Relaxed structures from a DFT study of these cases:
- tetrakis(dimethylamido)zirconium adsorbed on bare Mo(110)
- the reaction Zr(NMe2)4 → Zr(NMe2)3* + NMe2* (Zr(NMe2)4 = tetrakis(dimethylamido)zirconium) on bare Mo(110)
- the reaction Zr(NMe2)4 → C8H23N4Zr* + H* (by C-H scission; Zr(NMe2)4 = tetrakis(dimethylamido)zirconium) on bare Mo(110)

They can include metastable forms and reference structures, such as a clean host or a free molecule. Learned potentials proposed many of the starting structures, and made any amorphous part.

A slab (C8H24Mo64N4Zr), relaxed in r2SCAN+rVV10 with the first 32 atoms held:
101
Lattice="10.8912 0 0 -3.6304 10.2683 0 0 0 30" pbc="T T F"
Mo 0.908 1.284 6
Mo 3.63 1.284 6
Mo 6.353 1.284 6
Mo 9.076 1.284 6
Mo 0 3.851 6
Mo 2.723 3.851 6
Mo 5.446 3.851 6
Mo 8.168 3.851 6
Mo -0.908 6.418 6
Mo 1.815 6.418 6
Mo 4.538 6.418 6
Mo 7.261 6.418 6
Mo -1.815 8.985 6
Mo 0.908 8.985 6
Mo 3.63 8.985 6
Mo 6.353 8.985 6
Mo 0 0 8.223
Mo 2.723 0 8.223
Mo 5.446 0 8.223
Mo 8.168 0 8.223
Mo -0.908 2.567 8.223
Mo 1.815 2.567 8.223
Mo 4.538 2.567 8.223
Mo 7.261 2.567 8.223
Mo -1.815 5.134 8.223
Mo 0.908 5.134 8.223
Mo 3.63 5.134 8.223
Mo 6.353 5.134 8.223
Mo -2.723 7.701 8.223
Mo 0 7.701 8.223
Mo 2.723 7.701 8.223
Mo 5.446 7.701 8.223
Mo 6.351 1.285 10.444
Mo 8.173 3.846 10.443
Mo 0.913 8.982 10.443
Mo 6.378 8.967 10.447
Mo 0.906 1.282 10.45
Mo 3.633 1.282 10.454
Mo 9.092 1.268 10.464
Mo 2.726 3.848 10.458
Mo 5.448 3.849 10.454
Mo -0.005 3.854 10.454
Mo -0.927 6.431 10.463
Mo 1.81 6.421 10.454
Mo 4.539 6.42 10.45
Mo 7.243 6.429 10.461
Mo -1.831 8.998 10.461
Mo 3.65 8.975 10.464
Mo 2.749 0.025 12.548
Mo 6.337 5.101 12.548
Mo 4.556 10.255 12.546
Mo 5.455 0.022 12.571
Mo 1.82 2.588 12.57
Mo 4.554 2.556 12.591
Mo 7.242 2.551 12.571
Mo 9.969 2.584 12.573
Mo -1.802 5.103 12.579
Mo 0.924 5.122 12.585
Mo 3.612 5.123 12.57
Mo 0.034 7.699 12.58
Mo 2.702 7.709 12.572
Mo 8.149 7.715 12.733
Mo 0.032 0.027 12.757
Mo 5.431 7.663 12.759
H -1.441 5.334 14.797
H -0.06 7.275 14.797
N -2.191 7.329 14.905
N -0.064 0.473 15.023
H 9.869 2.379 15.037
N 4.984 7.607 15.026
H 7.684 5.476 15.104
H 2.87 7.894 15.052
H -0.774 8.899 15.095
H 8.776 0.998 15.219
H 3.82 9.376 15.229
H 2.045 0.385 15.287
H 1.373 2.011 15.311
H 5.755 5.641 15.281
H 3.999 5.749 15.319
C 8.65 5.931 15.315
C -0.887 7.838 15.312
Zr 6.917 8.591 15.281
C 9.768 1.367 15.489
C 3.796 8.317 15.5
C 1.185 0.968 15.617
C 4.926 6.265 15.619
H -2.017 5.799 16.383
H -0.689 7.676 16.381
H 9.822 1.518 16.577
H 3.68 8.219 16.589
H 1.136 0.936 16.716
H 4.95 6.321 16.718
H 5.493 9.615 17.197
N 7.213 8.385 17.342
H -2.038 7.216 17.915
C 6.147 9.153 17.953
C 8.046 7.797 18.358
H 5.492 8.532 18.586
H 6.526 9.978 18.577
H 7.474 7.125 19.017
H -2.388 8.562 19.006

A slab (C8H24Mo64N4Zr), relaxed in r2SCAN+rVV10 with the first 32 atoms held:
101
Lattice="10.8912 0 0 -3.6304 10.2683 0 0 0 30" pbc="T T F"
Mo 0.908 1.284 6
Mo 3.63 1.284 6
Mo 6.353 1.284 6
Mo 9.076 1.284 6
Mo 0 3.851 6
Mo 2.723 3.851 6
Mo 5.446 3.851 6
Mo 8.168 3.851 6
Mo -0.908 6.418 6
Mo 1.815 6.418 6
Mo 4.538 6.418 6
Mo 7.261 6.418 6
Mo -1.815 8.985 6
Mo 0.908 8.985 6
Mo 3.63 8.985 6
Mo 6.353 8.985 6
Mo 0 0 8.223
Mo 2.723 0 8.223
Mo 5.446 0 8.223
Mo 8.168 0 8.223
Mo -0.908 2.567 8.223
Mo 1.815 2.567 8.223
Mo 4.538 2.567 8.223
Mo 7.261 2.567 8.223
Mo -1.815 5.134 8.223
Mo 0.908 5.134 8.223
Mo 3.63 5.134 8.223
Mo 6.353 5.134 8.223
Mo -2.723 7.701 8.223
Mo 0 7.701 8.223
Mo 2.723 7.701 8.223
Mo 5.446 7.701 8.223
Mo 0.906 1.282 10.447
Mo 8.185 3.849 10.442
Mo 4.531 6.433 10.443
Mo -1.829 8.965 10.429
Mo 0.908 8.982 10.448
Mo 3.631 1.285 10.452
Mo 6.335 1.305 10.456
Mo 9.068 1.281 10.452
Mo 0.029 3.828 10.469
Mo 2.749 3.84 10.456
Mo 5.447 3.853 10.451
Mo -0.901 6.415 10.456
Mo 1.815 6.41 10.453
Mo 7.258 6.412 10.454
Mo 3.602 9.005 10.468
Mo 6.35 8.99 10.456
Mo 6.391 5.188 12.502
Mo -0.927 10.245 12.519
Mo 7.321 2.545 12.603
Mo 9.953 2.571 12.568
Mo -1.805 5.132 12.586
Mo 0.91 5.105 12.573
Mo 3.589 5.184 12.603
Mo -2.712 7.717 12.573
Mo -0.006 7.692 12.59
Mo 2.738 7.675 12.568
Mo 5.44 7.712 12.585
Mo 4.508 10.26 12.573
Mo 7.255 10.258 12.59
Mo 4.586 2.636 12.686
Mo 1.797 2.478 12.799
Mo 1.736 10.219 12.797
H 6.879 2.237 14.817
H 3.473 4.673 14.832
H 0.77 0.116 14.916
N 4.963 3.157 14.877
H -0.176 8.473 14.899
N 1.536 2.102 14.995
N 1.453 9.843 14.992
H -0.474 1.395 15.116
Zr 3.71 1.4 15.126
H 6.9 4.01 15.065
H 5.143 5.264 15.071
H 1.438 7.711 15.104
C 6.36 3.082 15.308
C 4.442 4.452 15.316
C 0.551 1.09 15.39
C 0.815 8.581 15.378
H 1.842 4.136 15.544
H 6.904 0.524 15.556
H 0.183 3.583 15.674
H 3.29 9.043 15.679
C 1.229 3.283 15.822
C 2.665 9.934 15.827
H 6.466 2.907 16.388
H 4.249 4.491 16.397
H 0.554 0.928 16.477
H 0.654 8.524 16.465
H 1.389 3.064 16.888
H 2.4 10.01 16.891
H -1.026 10.118 16.882
N 3.822 1.553 17.21
C 3.034 0.447 17.707
H 4.97 3.151 17.922
H 2.179 0.776 18.32
C 4.375 2.317 18.295
H -0.005 10.012 18.315
H 5.027 1.705 18.939
H 3.59 2.734 18.947

A slab (C8H24Mo64N4Zr), relaxed in r2SCAN+rVV10 with the first 32 atoms held:
101
Lattice="10.8912 0 0 -3.6304 10.2683 0 0 0 30" pbc="T T F"
Mo 0.908 1.284 6
Mo 3.63 1.284 6
Mo 6.353 1.284 6
Mo 9.076 1.284 6
Mo 0 3.851 6
Mo 2.723 3.851 6
Mo 5.446 3.851 6
Mo 8.168 3.851 6
Mo -0.908 6.418 6
Mo 1.815 6.418 6
Mo 4.538 6.418 6
Mo 7.261 6.418 6
Mo -1.815 8.985 6
Mo 0.908 8.985 6
Mo 3.63 8.985 6
Mo 6.353 8.985 6
Mo 0 0 8.223
Mo 2.723 0 8.223
Mo 5.446 0 8.223
Mo 8.168 0 8.223
Mo -0.908 2.567 8.223
Mo 1.815 2.567 8.223
Mo 4.538 2.567 8.223
Mo 7.261 2.567 8.223
Mo -1.815 5.134 8.223
Mo 0.908 5.134 8.223
Mo 3.63 5.134 8.223
Mo 6.353 5.134 8.223
Mo -2.723 7.701 8.223
Mo 0 7.701 8.223
Mo 2.723 7.701 8.223
Mo 5.446 7.701 8.223
Mo 0.894 1.263 10.428
Mo 3.63 1.282 10.448
Mo -0.002 3.849 10.446
Mo 7.278 6.416 10.444
Mo 3.623 9.001 10.443
Mo 6.323 1.305 10.468
Mo 9.073 1.289 10.455
Mo 8.16 3.848 10.453
Mo 2.724 3.851 10.454
Mo 5.427 3.873 10.458
Mo -0.878 6.395 10.469
Mo 1.842 6.407 10.458
Mo 4.54 6.421 10.451
Mo -1.809 8.982 10.457
Mo 0.907 8.977 10.453
Mo 6.35 8.98 10.454
Mo 1.793 2.546 12.522
Mo 5.48 7.755 12.504
Mo 0.012 0.016 12.574
Mo 8.161 0.009 12.584
Mo 7.232 2.558 12.573
Mo 9.978 2.556 12.587
Mo 6.412 5.109 12.604
Mo 9.048 5.136 12.568
Mo -2.71 7.699 12.584
Mo 0.005 7.671 12.574
Mo 2.683 7.751 12.6
Mo 1.828 10.243 12.568
Mo -0.916 10.261 12.591
Mo 3.68 5.204 12.686
Mo 4.456 2.517 12.801
Mo 0.889 5.048 12.801
H 5.967 4.765 14.822
H 2.596 7.246 14.847
H 2.518 0.804 14.906
N 4.068 5.715 14.883
N 4.168 2.146 14.993
H -0.143 2.728 14.96
N 0.632 4.711 14.997
H 4.118 0.015 15.105
H -1.379 4.012 15.143
Zr 2.798 3.976 15.129
H 6.018 6.539 15.062
H 4.272 7.822 15.071
C 5.465 5.621 15.311
C 3.565 7.017 15.323
C 3.511 0.894 15.383
C -0.354 3.71 15.419
H 6.021 3.048 15.529
H 0.928 6.762 15.487
H 5.977 1.303 15.703
H -0.717 6.192 15.685
C 5.383 2.219 15.826
C 0.337 5.908 15.806
H 5.571 5.448 16.391
H 3.384 7.059 16.407
H 3.356 0.841 16.471
H -0.344 3.574 16.511
H 5.123 2.334 16.888
H 1.667 2.426 16.898
H 0.534 5.717 16.871
N 2.905 4.116 17.215
C 2.11 3.018 17.718
H 4.081 5.697 17.922
H 2.699 2.31 18.323
H 1.264 3.358 18.338
C 3.475 4.872 18.297
H 4.12 4.25 18.939
H 2.699 5.301 18.952

A slab (C8H24Mo64N4Zr), relaxed in r2SCAN+rVV10 with the first 32 atoms held:
101
Lattice="10.8912 0 0 -3.6304 10.2683 0 0 0 30" pbc="T T F"
Mo 0.908 1.284 6
Mo 3.63 1.284 6
Mo 6.353 1.284 6
Mo 9.076 1.284 6
Mo 0 3.851 6
Mo 2.723 3.851 6
Mo 5.446 3.851 6
Mo 8.168 3.851 6
Mo -0.908 6.418 6
Mo 1.815 6.418 6
Mo 4.538 6.418 6
Mo 7.261 6.418 6
Mo -1.815 8.985 6
Mo 0.908 8.985 6
Mo 3.63 8.985 6
Mo 6.353 8.985 6
Mo 0 0 8.223
Mo 2.723 0 8.223
Mo 5.446 0 8.223
Mo 8.168 0 8.223
Mo -0.908 2.567 8.223
Mo 1.815 2.567 8.223
Mo 4.538 2.567 8.223
Mo 7.261 2.567 8.223
Mo -1.815 5.134 8.223
Mo 0.908 5.134 8.223
Mo 3.63 5.134 8.223
Mo 6.353 5.134 8.223
Mo -2.723 7.701 8.223
Mo 0 7.701 8.223
Mo 2.723 7.701 8.223
Mo 5.446 7.701 8.223
Mo 0.913 1.278 10.443
Mo -0.883 6.4 10.447
Mo 4.542 6.415 10.442
Mo 6.351 8.986 10.445
Mo 3.627 1.288 10.452
Mo 6.356 1.281 10.457
Mo 9.079 1.282 10.454
Mo -0.017 3.861 10.461
Mo 2.703 3.864 10.464
Mo 5.442 3.855 10.453
Mo 8.169 3.853 10.45
Mo 1.799 6.432 10.462
Mo 7.28 6.408 10.464
Mo -1.799 8.969 10.464
Mo 0.906 8.984 10.451
Mo 3.632 8.984 10.454
Mo 9.969 2.534 12.547
Mo -2.705 7.689 12.546
Mo 2.747 7.728 12.549
Mo 2.709 0.017 12.572
Mo 5.448 0.019 12.572
Mo 1.828 2.535 12.579
Mo 4.554 2.553 12.584
Mo 7.241 2.554 12.569
Mo 3.663 5.133 12.579
Mo 6.331 5.143 12.572
Mo 5.454 7.726 12.571
Mo 4.553 10.258 12.591
Mo 7.244 10.253 12.572
Mo 0.886 5.149 12.735
Mo 9.063 5.094 12.755
Mo 0.029 7.727 12.762
H 2.198 2.77 14.789
H 3.564 4.726 14.799
N 1.432 4.758 14.906
N 8.602 5.042 15.024
H 6.485 5.297 15.017
N -0.075 8.169 15.028
H 0.429 2.897 15.095
H 2.834 6.339 15.111
H -1.059 10.062 15.062
H 7.413 6.795 15.208
H -2.132 8.666 15.228
H 9.396 3.088 15.297
H 7.64 3.17 15.305
C 1.391 3.358 15.31
C 2.731 5.276 15.319
Zr -0.354 6.018 15.283
H 2.036 8.106 15.288
H 1.342 9.723 15.325
C 7.398 5.736 15.476
C -1.145 9.045 15.504
C 8.554 3.701 15.619
C 1.169 8.676 15.624
H 1.615 3.222 16.377
H 2.93 5.106 16.386
H 7.261 5.635 16.563
H -1.094 9.181 16.595
H 8.558 3.759 16.718
H 1.122 8.634 16.723
H -1.796 7.013 17.191
N -0.065 5.801 17.343
H 1.581 4.642 17.92
C -1.151 6.544 17.95
C 0.757 5.201 18.361
H -1.809 5.905 18.56
H -0.793 7.363 18.594
H 0.183 4.506 18.994
H 1.191 5.958 19.035

A slab (C8H24Mo64N4Zr), relaxed in r2SCAN+rVV10 with the first 32 atoms held:
101
Lattice="10.8912 0 0 -3.6304 10.2683 0 0 0 30" pbc="T T F"
Mo 0.908 1.284 6
Mo 3.63 1.284 6
Mo 6.353 1.284 6
Mo 9.076 1.284 6
Mo 0 3.851 6
Mo 2.723 3.851 6
Mo 5.446 3.851 6
Mo 8.168 3.851 6
Mo -0.908 6.418 6
Mo 1.815 6.418 6
Mo 4.538 6.418 6
Mo 7.261 6.418 6
Mo -1.815 8.985 6
Mo 0.908 8.985 6
Mo 3.63 8.985 6
Mo 6.353 8.985 6
Mo 0 0 8.223
Mo 2.723 0 8.223
Mo 5.446 0 8.223
Mo 8.168 0 8.223
Mo -0.908 2.567 8.223
Mo 1.815 2.567 8.223
Mo 4.538 2.567 8.223
Mo 7.261 2.567 8.223
Mo -1.815 5.134 8.223
Mo 0.908 5.134 8.223
Mo 3.63 5.134 8.223
Mo 6.353 5.134 8.223
Mo -2.723 7.701 8.223
Mo 0 7.701 8.223
Mo 2.723 7.701 8.223
Mo 5.446 7.701 8.223
Mo 6.347 1.287 10.44
Mo 9.065 1.291 10.447
Mo 2.716 3.857 10.406
Mo 8.167 3.853 10.448
Mo -0.897 6.41 10.446
Mo 0.902 8.987 10.449
Mo 3.621 8.992 10.446
Mo 0.909 1.281 10.456
Mo 3.607 1.3 10.476
Mo 0.02 3.831 10.467
Mo 5.422 3.868 10.474
Mo 1.838 6.403 10.465
Mo 4.543 6.417 10.458
Mo 7.273 6.412 10.455
Mo -1.806 8.975 10.456
Mo 6.351 8.985 10.453
Mo 5.458 7.731 12.531
Mo 7.239 10.241 12.523
Mo 5.455 0.007 12.581
Mo 8.14 0.013 12.579
Mo 7.258 2.546 12.576
Mo 4.509 2.581 12.569
Mo 9.945 2.578 12.591
Mo -1.806 5.142 12.58
Mo 0.953 5.105 12.597
Mo 6.4 5.125 12.615
Mo -2.705 7.685 12.585
Mo -0.006 7.69 12.582
Mo 2.705 7.734 12.577
Mo -0.89 10.229 12.618
Mo 1.805 2.558 12.761
Mo 3.632 5.164 12.767
H 6.173 5.847 14.766
H -1.841 10.237 14.798
H -0.324 1.098 14.867
N 1.567 2.081 14.919
N 4.08 5.478 14.905
H 5.702 4.12 15.038
H 3.311 0.889 15.085
H -0.397 2.869 15.107
H 2.804 7.162 15.147
H 4.538 7.544 15.118
C 2.245 0.852 15.318
C 5.449 5.153 15.28
C 0.176 1.962 15.353
H 0.741 7.016 15.392
Zr 2.469 4.048 15.51
C 3.792 6.804 15.459
H 4.89 2.117 15.726
H -0.736 6.308 16.037
C 0.336 6.454 16.237
H 2.133 0.65 16.393
H 0.092 1.791 16.437
N 1.017 5.189 16.393
H 5.632 5.312 16.352
H 3.816 6.792 16.561
C 4.767 2.349 16.791
N 3.668 3.264 17.017
H 5.721 2.773 17.138
H 0.431 7.069 17.145
H 4.621 1.394 17.32
H -0.636 4.195 17.279
C 0.422 4.422 17.475
H 0.941 3.465 17.621
C 3.62 3.669 18.406
H 0.482 4.962 18.431
H 2.848 4.422 18.573
H 4.58 4.106 18.724
H 3.418 2.819 19.076

A slab (C8H24Mo64N4Zr), relaxed in r2SCAN+rVV10 with the first 32 atoms held:
101
Lattice="10.8912 0 0 -3.6304 10.2683 0 0 0 30" pbc="T T F"
Mo 0.908 1.284 6
Mo 3.63 1.284 6
Mo 6.353 1.284 6
Mo 9.076 1.284 6
Mo 0 3.851 6
Mo 2.723 3.851 6
Mo 5.446 3.851 6
Mo 8.168 3.851 6
Mo -0.908 6.418 6
Mo 1.815 6.418 6
Mo 4.538 6.418 6
Mo 7.261 6.418 6
Mo -1.815 8.985 6
Mo 0.908 8.985 6
Mo 3.63 8.985 6
Mo 6.353 8.985 6
Mo 0 0 8.223
Mo 2.723 0 8.223
Mo 5.446 0 8.223
Mo 8.168 0 8.223
Mo -0.908 2.567 8.223
Mo 1.815 2.567 8.223
Mo 4.538 2.567 8.223
Mo 7.261 2.567 8.223
Mo -1.815 5.134 8.223
Mo 0.908 5.134 8.223
Mo 3.63 5.134 8.223
Mo 6.353 5.134 8.223
Mo -2.723 7.701 8.223
Mo 0 7.701 8.223
Mo 2.723 7.701 8.223
Mo 5.446 7.701 8.223
Mo 0.904 1.287 10.444
Mo 8.167 3.849 10.448
Mo 4.534 6.422 10.442
Mo 0.909 8.985 10.45
Mo 6.356 8.983 10.444
Mo 3.647 1.27 10.463
Mo 6.329 1.302 10.45
Mo 9.056 1.293 10.463
Mo 0.005 3.849 10.452
Mo 2.742 3.836 10.464
Mo 5.464 3.838 10.461
Mo -0.911 6.419 10.457
Mo 1.821 6.415 10.452
Mo 7.26 6.419 10.454
Mo -1.818 8.988 10.453
Mo 3.615 9 10.463
Mo 8.157 0.013 12.546
Mo 6.374 5.162 12.548
Mo -0.886 2.563 12.563
Mo 1.777 2.569 12.579
Mo -1.8 5.138 12.573
Mo 0.891 5.144 12.584
Mo 3.615 5.161 12.578
Mo -0.01 7.677 12.566
Mo 2.739 7.687 12.576
Mo 5.467 7.714 12.568
Mo 8.153 7.713 12.59
Mo -0.937 10.248 12.551
Mo 7.253 10.25 12.577
Mo 4.553 2.56 12.735
Mo 1.78 10.238 12.742
Mo 7.274 2.593 12.769
H 3.28 4.928 14.751
N 4.026 2.934 14.916
H 1.896 2.978 14.938
H 2.722 7.83 14.929
N 7.73 2.596 15.004
N 1.857 9.778 15.044
H 5.043 4.793 15.114
H 8.672 0.708 15.246
H 2.617 1.365 15.171
H 3.887 9.153 15.185
Zr 5.794 1.656 15.286
H 9.781 2.069 15.264
C 4.07 4.339 15.299
H 8.829 4.385 15.312
H 7.081 4.598 15.3
H 0.384 8.263 15.255
H -0.254 9.901 15.296
C 2.747 2.421 15.402
C 2.881 8.814 15.435
C 8.773 1.744 15.583
C 7.877 3.92 15.618
C 0.592 9.287 15.607
H 3.798 4.487 16.354
H 2.642 2.565 16.488
H 2.831 8.58 16.509
H 8.738 1.778 16.682
H 7.869 3.844 16.714
H 0.629 9.262 16.707
N 5.748 1.907 17.383
H 5.508 3.996 17.516
H 2.549 10.14 17.726
C 5.56 3.115 18.156
C 5.985 0.794 18.278
H 4.638 3.081 18.76
H 5.126 0.606 18.942
H 6.857 0.975 18.927
H 6.392 3.274 18.861

A slab (C8H24Mo64N4Zr), relaxed in r2SCAN+rVV10 with the first 32 atoms held:
101
Lattice="10.8912 0 0 -3.6304 10.2683 0 0 0 30" pbc="T T F"
Mo 0.908 1.284 6
Mo 3.63 1.284 6
Mo 6.353 1.284 6
Mo 9.076 1.284 6
Mo 0 3.851 6
Mo 2.723 3.851 6
Mo 5.446 3.851 6
Mo 8.168 3.851 6
Mo -0.908 6.418 6
Mo 1.815 6.418 6
Mo 4.538 6.418 6
Mo 7.261 6.418 6
Mo -1.815 8.985 6
Mo 0.908 8.985 6
Mo 3.63 8.985 6
Mo 6.353 8.985 6
Mo 0 0 8.223
Mo 2.723 0 8.223
Mo 5.446 0 8.223
Mo 8.168 0 8.223
Mo -0.908 2.567 8.223
Mo 1.815 2.567 8.223
Mo 4.538 2.567 8.223
Mo 7.261 2.567 8.223
Mo -1.815 5.134 8.223
Mo 0.908 5.134 8.223
Mo 3.63 5.134 8.223
Mo 6.353 5.134 8.223
Mo -2.723 7.701 8.223
Mo 0 7.701 8.223
Mo 2.723 7.701 8.223
Mo 5.446 7.701 8.223
Mo -0.003 3.849 10.446
Mo 2.744 3.835 10.448
Mo -0.918 6.429 10.435
Mo -1.821 8.986 10.434
Mo 0.906 8.984 10.445
Mo 3.638 8.976 10.437
Mo 0.89 1.284 10.461
Mo 3.621 1.291 10.458
Mo 6.336 1.303 10.464
Mo 9.066 1.282 10.452
Mo 8.17 3.838 10.464
Mo 5.424 3.865 10.47
Mo 1.832 6.407 10.457
Mo 4.542 6.419 10.459
Mo 7.26 6.413 10.456
Mo 6.359 8.975 10.462
Mo 0.923 5.16 12.516
Mo 2.737 0.007 12.632
Mo 8.188 0.014 12.6
Mo 1.743 2.548 12.628
Mo 7.278 2.577 12.6
Mo 6.366 5.127 12.585
Mo 9.06 5.161 12.575
Mo -2.695 7.694 12.6
Mo -0.01 7.691 12.554
Mo 2.722 7.742 12.578
Mo 5.459 7.723 12.567
Mo -3.584 10.228 12.561
Mo 1.853 10.224 12.562
Mo -0.866 2.612 12.706
Mo 3.632 5.145 12.739
Mo 4.51 2.562 12.779
H 8.534 1.656 13.735
C 4.273 0.743 14.357
H 5.095 0.068 14.718
H 3.317 0.26 14.714
N 0.47 2.639 14.668
H 0.649 0.535 14.948
N 4.458 2.075 14.888
H 0.059 4.717 14.943
N 3.511 5.438 15.002
Zr 2.73 3.386 15.116
H 2.946 7.492 15.054
H 5.575 4.972 15.194
H 1.6 6.345 15.222
H 6.507 1.804 15.339
H 5.178 6.675 15.434
C 0.212 1.408 15.454
C -0.068 3.761 15.47
C 2.645 6.512 15.489
H 10.027 1.243 15.573
H -1.145 3.649 15.645
C 4.83 5.649 15.621
C 5.589 2.168 15.818
H 5.748 3.201 16.118
H 0.666 1.471 16.451
H 0.412 3.809 16.463
H 2.73 6.63 16.58
H 5.393 1.572 16.714
H 4.787 5.494 16.711
H 3.206 0.833 17.056
N 2.707 2.872 17.164
H 2.16 4.838 17.694
C 2.95 1.596 17.795
C 2.347 3.862 18.155
H 2.063 1.237 18.344
H 3.77 1.647 18.529
H 1.437 3.584 18.713
H 3.147 4.005 18.899
